Relaxed structures from a DFT study of O on S's site beside a vacancy of S in the same plane in free-standing monolayer 2H-MoS2

They can include metastable forms and reference structures, such as a clean host or a free molecule. Learned potentials proposed many of the starting structures, and made any amorphous part.

A slab (Mo36OS70, charge +2), relaxed in r2SCAN+rVV10:
107
Lattice="19.0338 0 0 -9.5169 16.4837 0 0 0 19" pbc="T T F"
S -0.02 1.817 7.795
S -1.6 4.567 7.923
S 3.174 1.847 7.989
S 15.887 1.842 7.965
S 1.583 4.596 7.96
S 14.279 4.602 8.007
S -3.192 7.308 8
S 0.017 7.314 7.984
S -1.584 10.073 8.04
S -7.944 15.555 8.005
S -4.751 15.566 8.029
S 7.936 15.554 8.016
S 6.345 1.845 8.059
S 9.522 1.843 8.074
S 12.704 1.844 8.056
S 4.751 4.595 8.069
S 7.928 4.589 8.091
S 11.105 4.589 8.083
S 3.177 7.318 8.073
S 6.343 7.327 8.099
S 9.511 7.327 8.1
S 12.679 7.326 8.074
S -4.766 10.066 8.062
S 1.597 10.066 8.066
S 4.763 10.065 8.093
S 7.927 10.065 8.099
S 11.095 10.066 8.085
S -6.351 12.813 8.057
S -3.17 12.819 8.05
S 0.009 12.821 8.059
S 3.181 12.816 8.076
S 6.349 12.812 8.079
S 9.51 12.805 8.066
S -1.578 15.574 8.056
S 1.596 15.573 8.065
S 4.766 15.567 8.052
Mo -1.502 2.742 9.436
Mo 3.152 0.015 9.55
Mo 0 0.083 9.497
Mo 1.493 2.721 9.458
Mo -3.118 5.467 9.515
Mo -0.053 5.453 9.483
Mo 6.336 0.004 9.598
Mo 9.523 0.004 9.616
Mo 12.711 0.013 9.608
Mo 15.892 0.029 9.569
Mo 4.727 2.748 9.592
Mo 7.926 2.748 9.628
Mo 11.122 2.752 9.622
Mo 14.339 2.771 9.563
Mo 3.128 5.469 9.605
Mo 6.33 5.49 9.644
Mo 9.521 5.494 9.648
Mo 12.715 5.492 9.62
Mo -4.745 8.227 9.608
Mo -1.584 8.203 9.554
Mo 1.569 8.218 9.604
Mo 4.746 8.23 9.647
Mo 11.108 8.238 9.645
Mo -6.345 10.989 9.622
Mo -3.17 10.981 9.601
Mo -0.001 10.979 9.605
Mo 3.171 10.985 9.633
Mo 6.344 10.992 9.648
Mo 9.518 10.993 9.641
Mo -4.762 13.742 9.597
Mo -1.585 13.737 9.605
Mo 1.591 13.74 9.619
Mo 4.77 13.747 9.623
Mo -7.94 13.75 9.597
Mo 7.941 13.758 9.612
Mo 7.927 8.239 9.658
O -0.028 1.876 10.515
S 3.062 1.847 11.088
S 12.752 1.853 11.147
S 16.01 1.929 11.068
S 1.417 4.482 11.066
S 14.39 4.574 11.114
S -3.116 7.247 11.105
S -0.053 7.222 11.093
S -1.586 10.033 11.138
S -7.97 15.643 11.097
S -4.789 15.588 11.134
S 4.797 15.606 11.149
S 7.981 15.652 11.11
S 6.311 1.828 11.158
S 9.526 1.83 11.174
S 4.708 4.555 11.164
S 7.923 4.568 11.193
S 11.133 4.572 11.181
S 3.131 7.292 11.167
S 6.33 7.315 11.205
S 9.524 7.322 11.204
S 12.717 7.318 11.175
S -4.741 10.063 11.161
S 1.566 10.051 11.164
S 4.747 10.072 11.196
S 7.932 10.081 11.202
S 11.114 10.08 11.19
S -6.348 12.843 11.157
S -3.175 12.821 11.153
S -0.005 12.816 11.162
S 3.175 12.83 11.177
S 6.358 12.849 11.18
S 9.524 12.849 11.171
S -1.594 15.571 11.158
S 1.601 15.579 11.166

A slab (Mo36OS70, charge +2, net moment 2 μB), relaxed in r2SCAN+rVV10:
107
Lattice="19.0338 0 0 -9.5169 16.4837 0 0 0 19" pbc="T T F"
S -0.018 1.802 7.804
S 3.171 1.847 7.989
S 15.885 1.83 7.969
S -1.603 4.563 8.006
S 1.591 4.597 7.963
S 14.266 4.606 8.011
S -3.203 7.315 8.002
S 0.025 7.321 7.985
S -1.585 10.069 8.039
S 7.933 15.549 8.01
S -7.943 15.55 7.997
S -4.753 15.565 8.03
S 4.766 15.565 8.045
S 6.345 1.844 8.058
S 9.525 1.842 8.073
S 12.708 1.845 8.057
S 4.755 4.593 8.058
S 7.929 4.587 8.083
S 11.102 4.588 8.075
S 3.179 7.318 8.067
S 6.343 7.326 8.087
S 9.511 7.326 8.088
S 12.677 7.327 8.07
S -4.769 10.068 8.055
S 1.598 10.068 8.058
S 4.763 10.066 8.082
S 7.927 10.065 8.085
S 11.095 10.066 8.075
S -6.351 12.813 8.051
S -3.171 12.817 8.051
S 0.009 12.82 8.06
S 3.181 12.817 8.07
S 6.348 12.813 8.068
S 9.511 12.805 8.056
S -1.578 15.573 8.06
S 1.598 15.574 8.066
Mo 0.002 0.065 9.499
Mo -1.5 2.688 9.453
Mo 1.49 2.722 9.46
Mo -3.163 5.492 9.53
Mo -0.014 5.479 9.494
Mo 3.148 0.012 9.55
Mo 6.334 0.005 9.601
Mo 9.525 0.005 9.619
Mo 12.716 0.011 9.609
Mo 15.891 0.018 9.571
Mo 4.727 2.753 9.591
Mo 7.927 2.75 9.626
Mo 11.123 2.756 9.622
Mo 14.341 2.776 9.567
Mo 3.14 5.471 9.602
Mo 6.331 5.492 9.635
Mo 9.519 5.495 9.64
Mo 12.702 5.495 9.621
Mo -4.754 8.234 9.609
Mo -1.586 8.197 9.555
Mo 1.577 8.224 9.603
Mo 4.752 8.233 9.637
Mo 7.927 8.24 9.645
Mo 11.102 8.242 9.636
Mo -3.174 10.978 9.601
Mo 0.002 10.976 9.604
Mo 3.173 10.984 9.626
Mo 6.346 10.991 9.636
Mo 9.516 10.99 9.629
Mo 12.686 10.989 9.617
Mo -4.766 13.74 9.597
Mo -1.585 13.734 9.608
Mo 1.594 13.738 9.618
Mo 4.771 13.744 9.617
Mo 7.941 13.748 9.605
Mo 11.092 13.748 9.592
O -0.024 1.847 10.532
S 3.056 1.849 11.085
S 12.757 1.855 11.148
S 16.005 1.901 11.083
S 1.447 4.496 11.077
S 14.36 4.582 11.129
S -0.035 7.241 11.105
S -3.137 7.266 11.12
S -1.587 10.026 11.135
S -7.971 15.633 11.103
S -4.794 15.587 11.133
S 7.982 15.635 11.114
S 6.309 1.833 11.156
S 9.528 1.834 11.174
S 4.716 4.561 11.165
S 7.922 4.573 11.188
S 11.123 4.576 11.184
S 3.143 7.296 11.167
S 6.332 7.318 11.196
S 9.519 7.325 11.196
S 12.704 7.324 11.177
S -4.751 10.068 11.164
S 1.574 10.054 11.166
S 4.752 10.071 11.188
S 7.931 10.08 11.193
S 11.108 10.081 11.184
S -6.354 12.84 11.155
S -3.178 12.816 11.153
S -0.001 12.811 11.161
S 3.18 12.826 11.174
S 6.359 12.842 11.175
S 9.523 12.843 11.166
S -1.594 15.57 11.159
S 1.606 15.578 11.166
S 4.798 15.596 11.153

A slab (Mo36OS70, charge +1, net moment 1 μB), relaxed in r2SCAN+rVV10:
107
Lattice="19.0338 0 0 -9.5169 16.4837 0 0 0 19" pbc="T T F"
S -0.019 1.814 7.799
S -1.601 4.565 7.936
S 3.174 1.847 7.986
S 15.887 1.84 7.965
S 1.584 4.596 7.959
S 14.277 4.602 8.006
S -3.193 7.309 7.997
S 0.018 7.314 7.982
S -1.584 10.073 8.036
S -3.171 12.819 8.047
S -7.944 15.554 8
S -4.751 15.566 8.026
S 4.766 15.567 8.047
S 7.935 15.552 8.011
S 6.345 1.844 8.054
S 9.522 1.842 8.07
S 12.704 1.844 8.053
S 4.753 4.594 8.061
S 7.928 4.587 8.084
S 11.104 4.588 8.076
S 3.178 7.317 8.067
S 6.343 7.326 8.091
S 9.511 7.326 8.091
S 12.679 7.326 8.069
S -4.766 10.066 8.056
S 1.596 10.066 8.06
S 4.763 10.065 8.085
S 7.927 10.065 8.09
S 11.095 10.066 8.077
S -6.351 12.813 8.051
S 0.009 12.821 8.056
S 3.181 12.817 8.071
S 6.349 12.813 8.072
S 9.511 12.806 8.058
S -1.578 15.574 8.054
S 1.596 15.573 8.062
Mo -1.501 2.732 9.44
Mo 3.151 0.014 9.549
Mo 0 0.078 9.496
Mo 1.494 2.722 9.458
Mo -3.125 5.472 9.517
Mo -0.046 5.457 9.485
Mo 6.336 0.005 9.597
Mo 9.523 0.005 9.615
Mo 12.712 0.012 9.606
Mo 15.893 0.026 9.568
Mo 7.926 2.749 9.625
Mo 4.727 2.75 9.59
Mo 11.122 2.753 9.62
Mo 14.338 2.773 9.563
Mo 3.132 5.469 9.601
Mo 6.33 5.491 9.638
Mo 9.52 5.494 9.642
Mo 12.712 5.492 9.617
Mo -4.748 8.228 9.605
Mo -1.585 8.201 9.553
Mo 1.571 8.218 9.601
Mo 4.747 8.23 9.641
Mo 11.106 8.239 9.638
Mo -6.345 10.989 9.618
Mo -3.171 10.98 9.599
Mo 0 10.978 9.603
Mo 3.172 10.983 9.629
Mo 6.345 10.991 9.641
Mo 9.517 10.992 9.634
Mo -4.764 13.742 9.595
Mo -1.586 13.737 9.605
Mo 1.592 13.739 9.617
Mo 4.771 13.746 9.619
Mo 11.093 13.75 9.593
Mo 7.942 13.755 9.608
Mo 7.927 8.238 9.651
O -0.027 1.871 10.524
S 3.061 1.847 11.087
S 12.752 1.853 11.147
S 16.008 1.922 11.072
S 1.425 4.485 11.07
S 14.383 4.576 11.118
S -0.049 7.226 11.095
S -3.121 7.252 11.109
S -1.586 10.032 11.136
S -7.971 15.64 11.099
S -4.791 15.588 11.134
S 4.798 15.603 11.149
S 7.981 15.647 11.112
S 6.31 1.83 11.158
S 9.526 1.832 11.174
S 4.71 4.557 11.164
S 7.923 4.57 11.191
S 11.13 4.574 11.181
S 3.135 7.292 11.167
S 6.331 7.316 11.201
S 9.522 7.322 11.201
S 12.713 7.319 11.175
S -4.744 10.064 11.161
S 1.569 10.05 11.164
S 4.749 10.07 11.193
S 7.932 10.08 11.198
S 11.112 10.08 11.187
S -6.35 12.842 11.157
S -3.177 12.82 11.153
S -0.004 12.814 11.162
S 3.177 12.828 11.176
S 6.359 12.846 11.178
S 9.524 12.847 11.169
S -1.595 15.571 11.159
S 1.602 15.579 11.166

A slab (Mo36OS70, charge +1, net moment 3 μB), relaxed in r2SCAN+rVV10:
107
Lattice="19.0338 0 0 -9.5169 16.4837 0 0 0 19" pbc="T T F"
S -0.015 1.798 7.806
S 1.652 4.564 7.923
S 3.187 1.829 7.985
S 12.691 1.828 8.05
S 15.883 1.824 7.973
S -1.601 4.567 8.021
S 4.781 4.58 8.044
S 14.212 4.576 7.977
S 3.191 7.323 8.046
S -3.194 7.352 7.983
S 0.015 7.362 7.964
S -4.774 10.083 8.048
S -1.585 10.093 8.036
S 1.603 10.084 8.048
S -7.942 15.549 8.002
S -4.748 15.56 8.031
S 4.765 15.563 8.049
S 7.935 15.551 8.018
S 6.353 1.831 8.052
S 9.517 1.831 8.068
S 7.93 4.578 8.075
S 11.08 4.577 8.063
S 6.351 7.324 8.078
S 9.506 7.324 8.081
S 12.666 7.33 8.054
S 4.767 10.071 8.077
S 7.928 10.07 8.083
S 11.093 10.071 8.072
S -6.352 12.819 8.053
S -3.171 12.825 8.052
S 0.008 12.827 8.06
S 3.183 12.823 8.071
S 6.351 12.816 8.072
S 9.51 12.808 8.06
S -1.578 15.569 8.06
S 1.593 15.568 8.066
Mo 0.069 5.458 9.424
Mo 0.005 0.069 9.505
Mo -1.499 2.699 9.455
Mo 1.507 2.713 9.453
Mo 15.796 5.471 9.467
Mo -1.586 8.228 9.546
Mo 3.155 0.006 9.553
Mo 6.337 0 9.603
Mo 9.523 0 9.621
Mo 12.708 0.005 9.61
Mo 15.888 0.018 9.576
Mo 4.74 2.743 9.584
Mo 7.927 2.745 9.623
Mo 11.111 2.747 9.616
Mo 14.32 2.763 9.558
Mo 3.162 5.466 9.575
Mo 6.338 5.487 9.627
Mo 9.513 5.49 9.634
Mo 12.684 5.489 9.599
Mo -4.754 8.235 9.585
Mo 1.577 8.226 9.575
Mo 4.757 8.23 9.624
Mo 7.927 8.241 9.641
Mo 11.097 8.239 9.627
Mo -3.178 10.985 9.599
Mo 0.007 10.983 9.602
Mo 3.176 10.988 9.623
Mo 6.346 10.991 9.636
Mo 9.516 10.991 9.631
Mo 12.684 10.994 9.616
Mo -4.763 13.74 9.602
Mo -1.585 13.737 9.613
Mo 1.592 13.738 9.622
Mo 4.772 13.744 9.622
Mo 11.091 13.748 9.598
Mo 7.942 13.752 9.611
O -0.017 1.857 10.532
S 3.07 1.844 11.081
S 12.743 1.848 11.143
S 15.994 1.909 11.078
S 1.475 4.492 11.064
S 14.336 4.572 11.117
S -3.145 7.248 11.083
S -0.026 7.222 11.064
S 3.143 7.29 11.143
S -1.586 10.039 11.131
S -7.968 15.634 11.108
S -4.789 15.584 11.141
S 7.982 15.64 11.12
S 6.314 1.828 11.159
S 9.524 1.83 11.176
S 4.723 4.558 11.153
S 7.922 4.569 11.186
S 11.117 4.573 11.174
S 6.333 7.316 11.189
S 9.519 7.322 11.191
S 12.705 7.318 11.157
S 1.577 10.045 11.154
S -4.753 10.059 11.155
S 4.752 10.065 11.183
S 7.931 10.078 11.194
S 11.108 10.076 11.181
S -6.353 12.839 11.161
S -3.178 12.817 11.159
S -0.001 12.812 11.166
S 3.18 12.824 11.177
S 6.359 12.841 11.18
S 9.522 12.841 11.172
S -1.594 15.569 11.166
S 1.602 15.575 11.172
S 4.794 15.596 11.156

A slab (Mo36OS70), relaxed in r2SCAN+rVV10:
107
Lattice="19.0338 0 0 -9.5169 16.4837 0 0 0 19" pbc="T T F"
S -0.02 1.816 7.797
S -1.6 4.564 7.9
S 3.176 1.844 7.987
S 12.699 1.841 8.049
S 15.886 1.843 7.96
S 1.579 4.592 7.956
S 14.279 4.6 8
S -3.191 7.307 7.992
S 0.015 7.313 7.979
S -1.584 10.078 8.034
S -7.944 15.554 7.999
S -4.752 15.566 8.031
S 4.768 15.569 8.047
S 7.937 15.553 8.009
S 6.345 1.843 8.057
S 9.521 1.841 8.073
S 4.752 4.592 8.059
S 7.927 4.587 8.087
S 11.103 4.587 8.073
S 3.176 7.317 8.064
S 6.342 7.325 8.093
S 9.51 7.325 8.093
S 12.679 7.326 8.065
S -4.766 10.067 8.055
S 1.596 10.067 8.06
S 4.762 10.066 8.089
S 7.926 10.066 8.093
S 11.096 10.067 8.08
S -6.351 12.814 8.055
S -3.171 12.821 8.052
S 0.009 12.823 8.061
S 3.182 12.818 8.076
S 6.348 12.815 8.075
S 9.511 12.807 8.062
S -1.579 15.574 8.06
S 1.595 15.573 8.066
Mo -1.506 2.752 9.425
Mo -0.006 0.081 9.492
Mo 1.491 2.721 9.456
Mo -0.066 5.448 9.471
Mo -3.107 5.46 9.498
Mo -1.586 8.203 9.547
Mo 3.149 0.014 9.552
Mo 6.335 0.006 9.603
Mo 9.523 0.006 9.621
Mo 12.714 0.013 9.609
Mo 15.899 0.033 9.564
Mo 7.925 2.749 9.629
Mo 4.726 2.752 9.592
Mo 11.123 2.754 9.62
Mo 14.336 2.774 9.556
Mo 3.127 5.47 9.595
Mo 6.327 5.489 9.64
Mo 9.521 5.493 9.644
Mo 12.715 5.494 9.61
Mo -4.747 8.222 9.599
Mo 1.571 8.213 9.596
Mo 4.745 8.23 9.641
Mo 11.107 8.238 9.639
Mo -6.344 10.988 9.621
Mo -3.172 10.98 9.601
Mo 0 10.978 9.605
Mo 3.17 10.983 9.632
Mo 6.345 10.992 9.644
Mo 9.517 10.991 9.638
Mo -4.765 13.741 9.601
Mo -1.586 13.737 9.611
Mo 1.593 13.74 9.622
Mo -7.941 13.752 9.597
Mo 4.772 13.75 9.623
Mo 7.942 13.756 9.609
Mo 7.926 8.238 9.653
O -0.029 1.88 10.524
S 3.057 1.85 11.087
S 12.756 1.858 11.144
S 16.01 1.937 11.072
S 1.412 4.487 11.068
S 14.395 4.576 11.112
S -3.113 7.24 11.105
S -0.057 7.217 11.092
S -1.587 10.027 11.134
S -7.977 15.645 11.104
S -4.794 15.589 11.138
S 7.981 15.654 11.116
S 6.308 1.833 11.162
S 9.528 1.835 11.177
S 4.702 4.56 11.167
S 7.922 4.572 11.193
S 11.137 4.576 11.182
S 3.13 7.288 11.169
S 6.328 7.316 11.203
S 9.524 7.322 11.202
S 12.718 7.315 11.175
S 1.567 10.042 11.166
S -4.743 10.054 11.163
S 4.748 10.069 11.195
S 7.932 10.08 11.203
S 11.113 10.078 11.19
S -6.353 12.841 11.162
S -3.178 12.817 11.157
S -0.003 12.812 11.166
S 3.179 12.828 11.18
S 6.36 12.849 11.182
S 9.523 12.848 11.173
S -1.595 15.572 11.165
S 1.605 15.581 11.17
S 4.806 15.611 11.152

A slab (Mo36OS70, net moment 2 μB), relaxed in r2SCAN+rVV10:
107
Lattice="19.0338 0 0 -9.5169 16.4837 0 0 0 19" pbc="T T F"
S 0.028 1.791 7.785
S 15.851 1.812 7.945
S 3.176 1.845 8.003
S -1.593 4.562 7.992
S 1.602 4.577 7.97
S 14.274 4.603 8.027
S -3.198 7.314 8.015
S 0.025 7.358 7.971
S -1.587 10.084 8.044
S -7.93 15.541 7.996
S 7.932 15.541 8.001
S -4.749 15.566 8.041
S 4.753 15.557 8.046
S 6.346 1.842 8.071
S 9.521 1.842 8.086
S 12.698 1.842 8.064
S 4.758 4.589 8.07
S 7.93 4.584 8.1
S 11.105 4.586 8.092
S 3.179 7.318 8.07
S 6.345 7.322 8.1
S 9.514 7.322 8.105
S 12.682 7.322 8.087
S -4.766 10.066 8.069
S 1.598 10.082 8.062
S 4.762 10.065 8.089
S 7.928 10.061 8.096
S 11.099 10.061 8.088
S -6.346 12.809 8.06
S -3.171 12.823 8.061
S 0.006 12.828 8.066
S 3.177 12.819 8.076
S 6.345 12.808 8.072
S 9.514 12.798 8.06
S -1.58 15.576 8.071
S 1.59 15.575 8.073
Mo 17.501 2.651 9.404
Mo 0.004 0.06 9.481
Mo 1.494 2.709 9.476
Mo -3.138 5.485 9.542
Mo -0.017 5.532 9.472
Mo 3.151 0.009 9.56
Mo 6.335 0.005 9.616
Mo 9.522 0.005 9.632
Mo 12.71 0.008 9.616
Mo 15.881 0.017 9.56
Mo 4.73 2.75 9.606
Mo 7.926 2.747 9.643
Mo 11.121 2.751 9.636
Mo 14.335 2.764 9.574
Mo 3.137 5.469 9.604
Mo 6.331 5.489 9.65
Mo 12.71 5.49 9.636
Mo -4.747 8.23 9.623
Mo -1.582 8.217 9.562
Mo 1.573 8.235 9.602
Mo 4.749 8.232 9.645
Mo -6.344 10.987 9.63
Mo -3.172 10.985 9.612
Mo 0.002 10.986 9.611
Mo 3.173 10.988 9.634
Mo 6.345 10.99 9.644
Mo 9.517 10.988 9.64
Mo -4.764 13.741 9.609
Mo -1.586 13.739 9.62
Mo 1.591 13.741 9.628
Mo 4.768 13.743 9.623
Mo 7.941 13.746 9.604
Mo 11.095 13.744 9.598
Mo 9.521 5.492 9.658
Mo 7.927 8.237 9.66
Mo 11.106 8.238 9.653
O -0.033 1.83 10.519
S 3.061 1.844 11.102
S 16.002 1.896 11.093
S 1.428 4.507 11.073
S 14.376 4.571 11.137
S -3.12 7.267 11.13
S -0.038 7.261 11.117
S -1.585 10.04 11.146
S -7.979 15.634 11.104
S -4.795 15.586 11.149
S 7.98 15.642 11.104
S 6.309 1.83 11.177
S 9.527 1.832 11.192
S 12.754 1.849 11.159
S 4.709 4.561 11.178
S 7.921 4.571 11.207
S 11.128 4.572 11.2
S 3.134 7.295 11.17
S 6.328 7.318 11.21
S 9.521 7.323 11.215
S 12.712 7.319 11.193
S -4.745 10.068 11.177
S 1.573 10.058 11.172
S 4.75 10.071 11.198
S 7.931 10.08 11.205
S 11.11 10.08 11.199
S -6.354 12.841 11.168
S -3.178 12.821 11.168
S -0.002 12.816 11.174
S 3.179 12.829 11.183
S 6.36 12.845 11.18
S 9.52 12.846 11.172
S -1.595 15.571 11.176
S 1.604 15.578 11.179
S 4.801 15.597 11.155

A slab (Mo36OS70, charge +1, net moment 1 μB), relaxed in HSE06:
107
Lattice="18.902 0 0 -9.451 16.3696 0 0 0 19" pbc="T T F"
S -0.023 1.795 7.821
S 3.147 1.836 7.992
S 15.779 1.822 7.976
S -1.588 4.53 7.993
S 1.578 4.567 7.967
S 14.174 4.574 8.014
S -3.177 7.259 8.005
S 0.024 7.265 7.989
S -1.574 9.999 8.038
S -6.307 12.726 8.048
S -3.15 12.73 8.046
S -7.889 15.446 8.001
S 7.881 15.444 8.012
S -4.721 15.459 8.026
S 4.732 15.457 8.043
S 6.3 1.831 8.051
S 9.457 1.829 8.066
S 12.619 1.833 8.054
S 4.723 4.561 8.055
S 7.874 4.555 8.077
S 11.026 4.556 8.072
S 3.157 7.267 8.063
S 6.3 7.276 8.081
S 9.446 7.276 8.083
S 12.591 7.276 8.067
S -4.735 9.999 8.054
S 1.586 9.998 8.055
S 4.731 9.996 8.076
S 7.873 9.996 8.08
S 11.019 9.997 8.071
S 0.007 12.732 8.053
S 3.158 12.728 8.064
S 6.306 12.724 8.064
S 9.446 12.718 8.052
S -1.569 15.466 8.052
S 1.584 15.466 8.058
Mo 3.128 0.013 9.545
Mo 0.001 0.067 9.499
Mo -1.491 2.679 9.46
Mo 1.484 2.706 9.463
Mo -3.131 5.45 9.528
Mo -0.017 5.438 9.495
Mo 6.291 0.006 9.588
Mo 9.457 0.005 9.605
Mo 12.624 0.01 9.597
Mo 15.778 0.017 9.565
Mo 4.696 2.734 9.581
Mo 7.871 2.731 9.613
Mo 11.043 2.735 9.61
Mo 14.237 2.756 9.563
Mo 3.121 5.433 9.594
Mo 6.289 5.454 9.623
Mo 9.453 5.457 9.628
Mo 12.616 5.456 9.611
Mo -1.574 8.142 9.552
Mo -4.719 8.176 9.6
Mo 1.566 8.167 9.594
Mo 4.719 8.176 9.625
Mo 7.873 8.183 9.634
Mo 11.027 8.184 9.625
Mo -6.303 10.914 9.607
Mo -3.151 10.905 9.591
Mo 0.002 10.902 9.594
Mo 3.151 10.908 9.615
Mo 6.302 10.915 9.625
Mo 9.451 10.915 9.619
Mo -4.732 13.646 9.587
Mo -1.575 13.641 9.595
Mo 1.581 13.643 9.605
Mo 4.737 13.648 9.606
Mo 7.887 13.655 9.596
Mo 11.015 13.653 9.584
O -0.025 1.842 10.528
S 3.045 1.835 11.076
S 6.268 1.819 11.14
S 12.659 1.838 11.132
S 15.88 1.881 11.069
S 1.445 4.467 11.068
S 4.688 4.529 11.149
S 14.258 4.548 11.115
S -3.113 7.219 11.106
S -0.034 7.195 11.092
S -4.717 10 11.146
S -1.575 9.964 11.121
S 1.564 9.987 11.147
S -3.156 12.731 11.136
S -0.002 12.726 11.144
S -6.308 12.752 11.14
S -7.912 15.523 11.091
S -4.757 15.479 11.119
S -1.584 15.463 11.141
S 1.59 15.469 11.148
S 4.759 15.485 11.135
S 7.923 15.524 11.103
S 9.459 1.82 11.156
S 7.868 4.54 11.17
S 11.044 4.543 11.165
S 3.124 7.247 11.151
S 6.29 7.268 11.178
S 9.454 7.274 11.179
S 12.616 7.273 11.161
S 4.72 10.002 11.17
S 7.877 10.01 11.176
S 11.032 10.011 11.167
S 3.156 12.738 11.155
S 6.315 12.753 11.158
S 9.457 12.753 11.151

A slab (Mo36OS70), relaxed in HSE06:
107
Lattice="18.902 0 0 -9.451 16.3696 0 0 0 19" pbc="T T F"
S -0.024 1.804 7.81
S -1.588 4.532 7.908
S 3.152 1.832 7.993
S 15.78 1.83 7.964
S 1.566 4.561 7.963
S 14.182 4.57 8.004
S -3.169 7.253 7.997
S 0.017 7.261 7.984
S -1.574 10.008 8.037
S -7.89 15.447 8.007
S 7.883 15.446 8.015
S -4.719 15.458 8.036
S 6.301 1.831 8.061
S 9.454 1.829 8.076
S 12.611 1.828 8.05
S 4.719 4.56 8.063
S 7.873 4.555 8.091
S 11.026 4.556 8.077
S 3.155 7.266 8.069
S 6.298 7.275 8.097
S 9.445 7.275 8.097
S 12.591 7.275 8.07
S -4.733 9.996 8.06
S 1.585 9.998 8.063
S 4.729 9.997 8.092
S 7.872 9.997 8.097
S 11.02 9.997 8.084
S -6.307 12.725 8.059
S -3.15 12.732 8.056
S 0.008 12.735 8.064
S 3.159 12.729 8.079
S 6.305 12.726 8.078
S 9.446 12.718 8.066
S -1.569 15.466 8.064
S 1.584 15.465 8.069
S 4.735 15.46 8.05
Mo -1.499 2.734 9.425
Mo -0.007 0.08 9.494
Mo 1.481 2.704 9.456
Mo 14.236 2.755 9.55
Mo -3.084 5.42 9.495
Mo -0.065 5.413 9.469
Mo -1.575 8.146 9.542
Mo 3.127 0.014 9.55
Mo 6.291 0.006 9.599
Mo 9.457 0.006 9.615
Mo 12.625 0.013 9.602
Mo 15.788 0.032 9.56
Mo 4.694 2.733 9.588
Mo 7.87 2.73 9.624
Mo 11.045 2.735 9.614
Mo 3.106 5.433 9.591
Mo 6.284 5.452 9.635
Mo 9.456 5.455 9.639
Mo 12.627 5.456 9.605
Mo -4.713 8.163 9.595
Mo 1.561 8.157 9.592
Mo 4.714 8.173 9.636
Mo 7.872 8.182 9.648
Mo 11.031 8.182 9.634
Mo -6.299 10.911 9.617
Mo -3.15 10.903 9.596
Mo 0 10.902 9.6
Mo 3.148 10.907 9.627
Mo 6.301 10.916 9.639
Mo 9.451 10.915 9.633
Mo -4.732 13.646 9.597
Mo -1.575 13.641 9.606
Mo 1.582 13.645 9.617
Mo 4.739 13.655 9.618
Mo 7.888 13.66 9.605
Mo 11.015 13.656 9.593
O -0.032 1.871 10.516
S 3.038 1.839 11.076
S 6.265 1.821 11.149
S 12.668 1.845 11.13
S 15.892 1.921 11.062
S 1.408 4.46 11.058
S 14.295 4.544 11.1
S -3.09 7.189 11.094
S -0.057 7.17 11.081
S -4.709 9.984 11.15
S -1.576 9.957 11.12
S -3.156 12.727 11.144
S -6.309 12.751 11.149
S -7.922 15.534 11.093
S -4.76 15.48 11.127
S 4.771 15.502 11.139
S 7.924 15.542 11.105
S 9.463 1.823 11.163
S 4.671 4.529 11.154
S 7.868 4.54 11.18
S 11.061 4.545 11.168
S 3.109 7.239 11.156
S 6.285 7.265 11.19
S 9.458 7.271 11.189
S 12.63 7.264 11.162
S 1.556 9.973 11.153
S 4.716 10 11.182
S 7.877 10.01 11.189
S 11.036 10.008 11.177
S -0.003 12.723 11.152
S 3.157 12.74 11.166
S 6.316 12.76 11.169
S 9.456 12.759 11.16
S -1.584 15.464 11.151
S 1.594 15.473 11.156
